Relaxed structures from a DFT study of one Sn atom on free-standing monolayer 1H-MoS2 with a 21.8° tilt boundary of pentagons and heptagons, with S-S bonds

They can include metastable forms and reference structures, such as a clean host or a free molecule. Learned potentials proposed many of the starting structures, and made any amorphous part.

A slab (Mo40S80Sn), relaxed in r2SCAN+rVV10:
121
Lattice="16.932 0 0 0 20.971 0 0 0 17" pbc="T T F"
S 2.369 8.205 6.039
S 10.824 8.198 6.042
S 5.465 9.04 6.008
S 13.917 9.047 5.998
S 5.454 11.935 6.017
S 13.908 11.936 6.013
S 3.71 0.012 6.145
S 6.643 1.042 6.064
S 15.152 1.025 6.112
S 12.691 3.042 6.097
S 4.21 3.057 6.098
S 7.284 4.007 6.108
S 15.745 4.037 6.108
S 1.813 5.022 6.095
S 10.27 4.998 6.094
S 4.822 6.061 6.097
S 13.273 6.066 6.085
S 7.926 7.171 6.101
S 16.387 7.193 6.087
S 8.396 10.486 6.112
S 16.863 10.484 6.105
S 2.361 12.774 6.061
S 10.803 12.774 6.056
S 7.902 13.802 6.12
S 16.384 13.772 6.122
S 4.792 14.914 6.126
S 13.234 14.899 6.121
S 1.787 15.96 6.137
S 10.232 15.976 6.126
S 7.245 16.957 6.132
S 4.156 17.92 6.13
S 12.642 17.908 6.121
S 6.611 19.916 6.084
S 15.11 19.876 6.137
S 1.249 1.8 6.215
S 9.715 1.763 6.18
S 15.71 16.907 6.183
S 9.684 19.211 6.204
S 12.219 20.965 6.155
S 1.183 19.236 6.31
Mo 8.494 5.41 7.649
Mo 0.033 5.45 7.64
Mo 2.988 6.425 7.638
Mo 11.445 6.411 7.634
Mo 6.096 7.397 7.63
Mo 14.551 7.404 7.619
Mo 0.607 8.678 7.617
Mo 9.069 8.671 7.624
Mo 3.754 9.326 7.617
Mo 12.213 9.326 7.612
Mo 6.49 10.486 7.624
Mo 14.95 10.486 7.616
Mo 3.748 11.636 7.627
Mo 12.201 11.645 7.621
Mo 0.607 12.274 7.635
Mo 9.052 12.294 7.635
Mo 6.074 13.573 7.65
Mo 14.538 13.567 7.649
Mo 10.457 0.012 7.717
Mo 1.999 0.083 7.75
Mo 4.826 1.423 7.71
Mo 13.312 1.422 7.72
Mo 7.918 2.298 7.686
Mo 16.375 2.358 7.713
Mo 2.432 3.324 7.692
Mo 10.894 3.287 7.674
Mo 5.45 4.376 7.665
Mo 13.908 4.397 7.659
Mo 2.971 14.545 7.676
Mo 11.403 14.551 7.662
Mo 0.032 15.494 7.69
Mo 8.458 15.559 7.675
Mo 5.414 16.6 7.695
Mo 13.839 16.562 7.705
Mo 2.396 17.653 7.735
Mo 10.855 17.686 7.711
Mo 7.883 18.663 7.708
Mo 13.272 19.52 7.737
Mo 4.79 19.557 7.727
Mo 16.309 18.58 7.786
S 8.391 10.477 9.14
S 16.855 10.468 9.135
S 9.713 1.803 9.207
S 1.256 1.861 9.233
S 7.287 4.042 9.224
S 15.745 4.118 9.222
S 10.27 5.036 9.208
S 1.802 5.074 9.215
S 4.819 6.094 9.19
S 13.272 6.103 9.185
S 7.925 7.193 9.165
S 16.383 7.218 9.158
S 2.363 8.229 9.205
S 10.828 8.219 9.201
S 5.457 9.046 9.236
S 13.913 9.05 9.228
S 5.449 11.909 9.247
S 13.903 11.903 9.241
S 2.36 12.72 9.227
S 10.804 12.733 9.218
S 16.379 13.708 9.188
S 7.903 13.766 9.185
S 13.217 14.838 9.215
S 4.805 14.872 9.219
S 10.227 15.931 9.239
S 9.678 19.201 9.22
S 3.75 0.037 9.318
S 12.207 0.015 9.301
S 6.663 1.058 9.332
S 4.222 3.1 9.279
S 12.678 3.099 9.27
S 1.795 15.895 9.266
S 15.673 16.747 9.286
S 7.253 16.928 9.252
S 4.195 17.889 9.309
S 12.628 17.876 9.32
S 1.269 19.204 9.263
S 6.635 19.924 9.34
S 15.119 19.977 9.251
S 15.144 1.229 9.36
Sn 16.352 18.562 11.002

A slab (Mo40S80Sn), relaxed in r2SCAN+rVV10:
121
Lattice="16.932 0 0 0 20.971 0 0 0 17" pbc="T T F"
S 2.371 8.19 6.112
S 10.816 8.19 6.113
S 5.465 9.034 6.075
S 13.914 9.038 6.061
S 5.465 11.937 6.075
S 13.914 11.933 6.061
S 2.371 12.781 6.112
S 10.815 12.781 6.113
S 6.623 1.047 6.18
S 4.181 3.044 6.219
S 12.668 3.036 6.223
S 7.265 4.002 6.214
S 15.733 4.021 6.244
S 1.811 4.994 6.202
S 10.254 4.991 6.192
S 4.812 6.047 6.189
S 13.261 6.056 6.178
S 7.917 7.164 6.182
S 16.386 7.19 6.166
S 8.401 10.485 6.176
S 16.866 10.485 6.159
S 7.917 13.807 6.183
S 16.386 13.781 6.166
S 4.812 14.923 6.189
S 13.261 14.914 6.178
S 1.81 15.976 6.202
S 10.253 15.979 6.192
S 15.732 16.949 6.244
S 7.265 16.968 6.213
S 4.18 17.926 6.219
S 12.668 17.934 6.223
S 6.622 19.923 6.18
S 3.698 0 6.27
S 12.214 0 6.287
S 15.105 1.047 6.259
S 9.698 1.752 6.302
S 9.697 19.219 6.302
S 15.105 19.923 6.259
S 1.204 1.764 6.382
S 1.203 19.207 6.383
Mo 8.48 5.415 7.744
Mo 0.032 5.465 7.736
Mo 2.984 6.421 7.73
Mo 11.431 6.418 7.721
Mo 6.088 7.397 7.71
Mo 14.546 7.408 7.696
Mo 0.608 8.687 7.682
Mo 9.065 8.674 7.695
Mo 3.755 9.328 7.68
Mo 12.209 9.328 7.674
Mo 6.493 10.485 7.685
Mo 14.952 10.485 7.669
Mo 3.755 11.643 7.68
Mo 12.209 11.643 7.674
Mo 0.608 12.284 7.682
Mo 9.065 12.297 7.695
Mo 6.088 13.574 7.71
Mo 14.546 13.562 7.696
Mo 2.983 14.549 7.73
Mo 11.43 14.553 7.721
Mo 0.032 15.506 7.736
Mo 8.479 15.556 7.744
Mo 10.454 0 7.843
Mo 4.809 1.42 7.83
Mo 7.899 2.303 7.801
Mo 2.419 3.312 7.82
Mo 10.871 3.294 7.788
Mo 5.435 4.374 7.774
Mo 13.889 4.409 7.777
Mo 5.434 16.596 7.774
Mo 13.889 16.562 7.777
Mo 2.418 17.659 7.82
Mo 10.87 17.677 7.788
Mo 7.898 18.667 7.801
Mo 4.808 19.55 7.83
Mo 1.987 0 7.877
Mo 13.279 1.428 7.862
Mo 16.344 2.383 7.89
Mo 16.344 18.587 7.89
Mo 13.279 19.543 7.862
S 7.916 7.209 9.247
S 16.382 7.247 9.235
S 8.393 10.485 9.203
S 16.856 10.485 9.189
S 16.382 13.723 9.235
S 7.916 13.762 9.247
S 9.694 1.803 9.323
S 7.275 4.054 9.33
S 15.735 4.194 9.338
S 1.797 5.088 9.319
S 10.252 5.056 9.307
S 4.813 6.108 9.283
S 13.255 6.132 9.277
S 2.362 8.246 9.274
S 10.822 8.237 9.275
S 5.452 9.059 9.304
S 13.911 9.065 9.291
S 5.452 11.912 9.304
S 13.911 11.906 9.291
S 2.362 12.725 9.274
S 10.821 12.734 9.275
S 13.255 14.838 9.277
S 4.812 14.863 9.283
S 1.796 15.883 9.319
S 10.251 15.915 9.307
S 15.735 16.777 9.338
S 7.274 16.916 9.33
S 9.693 19.169 9.323
S 3.753 0 9.431
S 12.196 0 9.441
S 6.653 1.054 9.444
S 1.235 1.816 9.389
S 4.216 3.102 9.399
S 12.64 3.127 9.393
S 12.639 17.843 9.393
S 4.215 17.869 9.399
S 1.234 19.155 9.389
S 6.652 19.916 9.444
S 15.077 1.338 9.539
S 15.077 19.633 9.538
Sn 16.777 0 10.939

A slab (Mo40S80Sn), relaxed in r2SCAN+rVV10:
121
Lattice="16.932 0 0 0 20.971 0 0 0 17" pbc="T T F"
S 14.97 1.683 6.594
S 14.97 19.288 6.594
S 12.199 0.001 6.878
S 3.754 0 6.952
S 6.641 1.054 6.978
S 1.321 1.935 6.984
S 4.227 3.129 7.025
S 12.584 3.23 6.972
S 12.582 17.742 6.972
S 4.226 17.84 7.025
S 1.32 19.035 6.984
S 6.638 19.912 6.977
S 9.68 1.819 7.064
S 7.274 4.067 7.103
S 15.755 4.372 7.053
S 10.226 5.096 7.116
S 1.828 5.157 7.108
S 13.235 6.201 7.148
S 13.235 14.771 7.148
S 1.827 15.814 7.108
S 10.226 15.877 7.117
S 15.754 16.599 7.054
S 7.272 16.902 7.102
S 9.678 19.154 7.065
S 4.831 6.128 7.174
S 7.913 7.226 7.211
S 16.393 7.335 7.207
S 2.382 8.283 7.19
S 10.81 8.265 7.182
S 5.461 9.066 7.175
S 13.9 9.088 7.167
S 5.461 11.904 7.175
S 13.899 11.884 7.167
S 2.381 12.687 7.19
S 10.81 12.707 7.182
S 16.392 13.637 7.207
S 7.913 13.745 7.212
S 4.83 14.841 7.174
S 8.388 10.485 7.266
S 16.854 10.486 7.274
Sn 16.205 0 7.713
Mo 13.273 1.487 8.411
Mo 13.272 19.485 8.411
Mo 2.011 0 8.498
Mo 10.475 0.002 8.512
Mo 16.337 2.585 8.495
Mo 16.337 18.387 8.495
Mo 4.788 1.421 8.583
Mo 7.901 2.301 8.611
Mo 10.853 3.315 8.605
Mo 2.435 3.368 8.6
Mo 13.88 4.473 8.616
Mo 13.879 16.499 8.616
Mo 2.434 17.602 8.6
Mo 10.852 17.658 8.605
Mo 7.899 18.667 8.612
Mo 4.786 19.549 8.583
Mo 5.445 4.377 8.669
Mo 8.475 5.421 8.7
Mo 0.058 5.563 8.691
Mo 11.416 6.434 8.717
Mo 3.002 6.454 8.727
Mo 3.002 14.516 8.727
Mo 11.415 14.538 8.717
Mo 0.057 15.408 8.692
Mo 8.474 15.549 8.7
Mo 5.444 16.593 8.669
Mo 6.099 7.404 8.759
Mo 14.547 7.439 8.752
Mo 0.624 8.721 8.787
Mo 9.062 8.68 8.773
Mo 3.765 9.336 8.803
Mo 12.204 9.328 8.793
Mo 6.503 10.485 8.796
Mo 14.949 10.486 8.8
Mo 3.764 11.634 8.803
Mo 12.204 11.643 8.793
Mo 0.624 12.25 8.787
Mo 9.062 12.29 8.773
Mo 14.547 13.533 8.752
Mo 6.098 13.566 8.76
S 12.29 0.001 10.001
S 15.128 1.227 9.985
S 1.202 1.821 10.005
S 1.202 19.149 10.005
S 15.128 19.744 9.985
S 3.676 0 10.144
S 9.72 1.729 10.081
S 12.677 3.03 10.124
S 12.676 17.942 10.124
S 9.717 19.244 10.081
S 6.611 1.046 10.225
S 4.182 3.046 10.207
S 7.277 3.985 10.221
S 15.735 4.155 10.166
S 1.819 5.03 10.237
S 10.255 4.981 10.236
S 13.248 6.069 10.248
S 13.247 14.903 10.248
S 1.818 15.94 10.237
S 10.255 15.992 10.236
S 15.735 16.816 10.166
S 7.276 16.984 10.222
S 4.181 17.924 10.207
S 6.608 19.922 10.225
S 4.827 6.043 10.268
S 7.926 7.156 10.282
S 16.39 7.237 10.292
S 10.814 8.185 10.349
S 8.408 10.485 10.301
S 16.862 10.485 10.319
S 10.813 12.786 10.349
S 16.389 13.734 10.292
S 7.926 13.814 10.282
S 4.826 14.927 10.268
S 2.382 8.202 10.365
S 5.481 9.03 10.406
S 13.907 9.041 10.406
S 5.48 11.94 10.406
S 13.907 11.93 10.406
S 2.382 12.769 10.366

A slab (Mo40S80Sn), relaxed in r2SCAN+rVV10:
121
Lattice="16.932 0 0 0 20.971 0 0 0 17" pbc="T T F"
Sn 16.775 0 6.062
S 15.076 1.338 7.462
S 15.075 19.634 7.461
S 3.75 0.001 7.569
S 12.194 0.001 7.559
S 6.651 1.052 7.554
S 1.233 1.817 7.612
S 4.214 3.102 7.602
S 12.639 3.128 7.608
S 12.637 17.844 7.605
S 4.212 17.869 7.599
S 1.232 19.155 7.611
S 6.649 19.915 7.553
S 9.693 1.804 7.676
S 7.273 4.053 7.67
S 15.735 4.193 7.663
S 1.796 5.087 7.682
S 10.25 5.057 7.692
S 4.811 6.107 7.717
S 13.254 6.132 7.723
S 2.361 8.245 7.725
S 10.82 8.236 7.724
S 5.451 9.058 7.695
S 13.91 9.064 7.707
S 5.45 11.911 7.694
S 13.909 11.906 7.706
S 2.36 12.724 7.723
S 10.819 12.734 7.722
S 7.913 13.761 7.75
S 13.253 14.839 7.72
S 4.81 14.862 7.714
S 1.794 15.883 7.679
S 10.249 15.915 7.69
S 15.733 16.778 7.66
S 7.271 16.915 7.666
S 9.69 19.171 7.675
S 7.914 7.208 7.752
S 16.381 7.247 7.765
S 8.391 10.485 7.795
S 16.855 10.485 7.81
S 16.38 13.723 7.762
Mo 1.985 0 9.123
Mo 13.277 1.428 9.138
Mo 16.343 2.384 9.112
Mo 16.341 18.587 9.109
Mo 13.276 19.543 9.137
Mo 10.451 0.003 9.155
Mo 4.808 1.42 9.17
Mo 7.898 2.301 9.198
Mo 2.417 3.312 9.181
Mo 10.869 3.295 9.212
Mo 5.433 4.373 9.227
Mo 13.888 4.409 9.224
Mo 5.431 16.596 9.224
Mo 13.886 16.562 9.221
Mo 2.416 17.658 9.178
Mo 10.867 17.678 9.209
Mo 7.895 18.666 9.196
Mo 4.806 19.549 9.169
Mo 8.478 5.415 9.256
Mo 0.032 5.465 9.265
Mo 2.983 6.421 9.271
Mo 11.429 6.418 9.279
Mo 6.087 7.396 9.289
Mo 14.545 7.408 9.304
Mo 0.607 8.687 9.318
Mo 9.064 8.674 9.304
Mo 3.754 9.328 9.32
Mo 12.207 9.328 9.325
Mo 6.492 10.485 9.313
Mo 14.951 10.486 9.329
Mo 3.753 11.642 9.318
Mo 12.207 11.643 9.324
Mo 0.606 12.284 9.316
Mo 9.063 12.297 9.302
Mo 6.085 13.573 9.287
Mo 14.544 13.563 9.302
Mo 2.981 14.549 9.268
Mo 11.428 14.553 9.276
Mo 0.03 15.506 9.262
Mo 8.477 15.555 9.253
S 1.202 1.764 10.619
S 1.201 19.206 10.617
S 3.696 -0.001 10.73
S 12.211 0 10.712
S 15.103 1.046 10.741
S 9.697 1.753 10.697
S 9.694 19.22 10.695
S 15.102 19.922 10.739
S 6.622 1.045 10.819
S 4.18 3.044 10.782
S 12.666 3.037 10.777
S 7.264 4 10.785
S 15.731 4.022 10.758
S 1.81 4.995 10.799
S 10.252 4.992 10.808
S 4.812 6.047 10.811
S 13.259 6.057 10.822
S 7.916 7.164 10.817
S 16.385 7.191 10.835
S 8.399 10.486 10.822
S 16.865 10.486 10.84
S 7.915 13.806 10.814
S 16.384 13.781 10.832
S 4.81 14.923 10.808
S 13.258 14.914 10.819
S 1.808 15.975 10.796
S 10.25 15.98 10.804
S 15.73 16.948 10.755
S 7.262 16.967 10.784
S 4.178 17.925 10.779
S 12.664 17.934 10.774
S 6.619 19.921 10.817
S 2.37 8.19 10.888
S 10.814 8.191 10.886
S 5.464 9.034 10.924
S 13.913 9.039 10.938
S 5.463 11.937 10.923
S 13.912 11.934 10.936
S 2.369 12.781 10.886
S 10.813 12.781 10.884
